Relaxed structures: P4/nmm BiOI(001) on P-421m BaTe3(001)

4 cells of BiOI(001) on 1 of BaTe3(001), with [010] along [100]; the film is strained by −0.2% and −0.2% in the plane and +1.0% along its normal. The learned potential PET-MAD placed the film on the substrate, for up to three pairs of terminations. DFT then relaxed up to 6 Å on each side of the interface, with the rest of the substrate held and the rest of the film rigid, and the same atoms of each slab alone.

The interface (10 Ba, 16 Bi, 16 I, 16 O and 30 Te atoms), relaxed in r2SCAN+rVV10:
88
Lattice="7.9709 0 0 0 7.9709 0 0 0 53.76" pbc="T T F"
Te 6.367 2.402 6.693
Te 1.576 5.581 6.695
Te 7.957 3.99 8.344
Ba 7.967 0.017 8.779
Ba 3.975 4.002 8.78
Te 3.991 0.011 9.55
Te 2.314 1.675 11.043
Te 5.655 6.306 11.041
Te 6.323 2.346 11.085
Te 1.638 5.632 11.084
Te 0 3.985 12.709
Ba 0 0 13.246
Ba 3.985 3.985 13.246
Te 3.985 0 13.784
Te 2.385 1.601 15.444
Te 5.586 6.37 15.444
Te 6.37 2.385 15.475
Te 1.601 5.586 15.475
Te 0 3.985 17.135
Ba 0 0 17.673
Ba 3.985 3.985 17.673
Te 3.985 0 18.21
Te 2.385 1.601 19.87
Te 6.37 2.385 19.902
Te 1.601 5.586 19.902
Te 5.586 6.37 19.87
Te 0 3.985 21.562
Ba 0 0 22.099
Ba 3.985 3.985 22.099
Te 3.985 0 22.636
Te 2.368 1.62 24.253
Te 5.605 6.353 24.254
Te 6.326 2.341 24.362
Te 1.642 5.628 24.378
Te 7.966 3.98 25.885
Ba 0 0.008 26.594
Ba 4 3.995 26.594
Te 3.991 0.008 27.045
Te 2.342 1.66 28.58
Te 5.635 6.339 28.597
I 7.954 4.044 31.514
I 7.955 0.057 31.613
I 3.964 4.038 31.612
I 3.971 0.054 31.689
Bi 1.981 2.043 33.448
Bi 5.95 6.045 33.447
Bi 5.963 2.054 33.469
Bi 1.971 6.032 33.469
O 1.971 0.057 34.679
O 5.962 0.058 34.679
O 3.967 2.053 34.679
O 7.951 2.053 34.676
O 1.97 4.044 34.676
O 5.961 4.041 34.676
O 3.967 6.032 34.68
O 7.955 6.033 34.675
Bi 3.966 0.057 35.895
Bi 7.952 0.057 35.895
Bi 3.966 4.043 35.895
Bi 7.952 4.043 35.895
I 1.974 2.05 37.742
I 5.959 2.05 37.742
I 1.974 6.035 37.742
I 5.959 6.035 37.742
I 3.966 0.057 40.925
I 7.952 0.057 40.925
I 3.966 4.042 40.925
I 7.952 4.042 40.925
Bi 1.974 2.05 42.771
Bi 5.959 2.05 42.771
Bi 1.974 6.036 42.771
Bi 5.959 6.036 42.771
O 1.974 0.056 43.993
O 5.959 0.056 43.993
O 3.966 2.049 43.996
O 7.952 2.049 43.996
O 1.974 4.041 43.993
O 5.959 4.041 43.993
O 3.966 6.035 43.996
O 7.952 6.035 43.996
Bi 3.962 0.055 45.215
Bi 7.948 0.055 45.215
Bi 3.962 4.04 45.215
Bi 7.948 4.04 45.215
I 1.977 2.05 47.076
I 5.962 2.05 47.076
I 1.977 6.036 47.076
I 5.962 6.036 47.076

The strained slab of P4/nmm BiOI(001) alone (16 Bi, 16 I and 16 O atoms), relaxed in r2SCAN+rVV10:
48
Lattice="7.9709 0 0 0 7.9709 0 0 0 28.8" pbc="T T F"
I 3.968 0.063 6.656
I 7.954 0.06 6.659
I 3.967 4.046 6.659
I 7.953 4.047 6.657
Bi 1.968 2.052 8.52
Bi 5.955 2.053 8.519
Bi 1.969 6.038 8.519
Bi 5.954 6.037 8.519
O 1.973 0.06 9.74
O 5.957 0.062 9.738
O 3.966 2.052 9.74
O 7.951 2.053 9.741
O 1.973 4.046 9.739
O 5.959 4.046 9.739
O 3.966 6.039 9.741
O 7.952 6.038 9.739
Bi 3.965 0.061 10.963
Bi 7.951 0.061 10.963
Bi 3.965 4.047 10.963
Bi 7.951 4.047 10.963
I 1.973 2.054 12.81
I 5.958 2.054 12.81
I 1.973 6.04 12.81
I 5.958 6.04 12.81
I 3.965 0.061 15.992
I 7.951 0.061 15.992
I 3.965 4.047 15.992
I 7.951 4.047 15.992
Bi 1.973 2.054 17.839
Bi 5.958 2.054 17.839
Bi 1.973 6.04 17.839
Bi 5.958 6.04 17.839
O 1.973 0.06 19.061
O 5.958 0.06 19.061
O 3.965 2.054 19.064
O 7.951 2.054 19.064
O 1.973 4.045 19.061
O 5.958 4.045 19.061
O 3.965 6.039 19.064
O 7.951 6.039 19.064
Bi 3.961 0.059 20.283
Bi 7.947 0.059 20.283
Bi 3.961 4.045 20.283
Bi 7.947 4.045 20.283
I 1.976 2.055 22.144
I 5.961 2.055 22.144
I 1.976 6.04 22.144
I 5.961 6.04 22.144
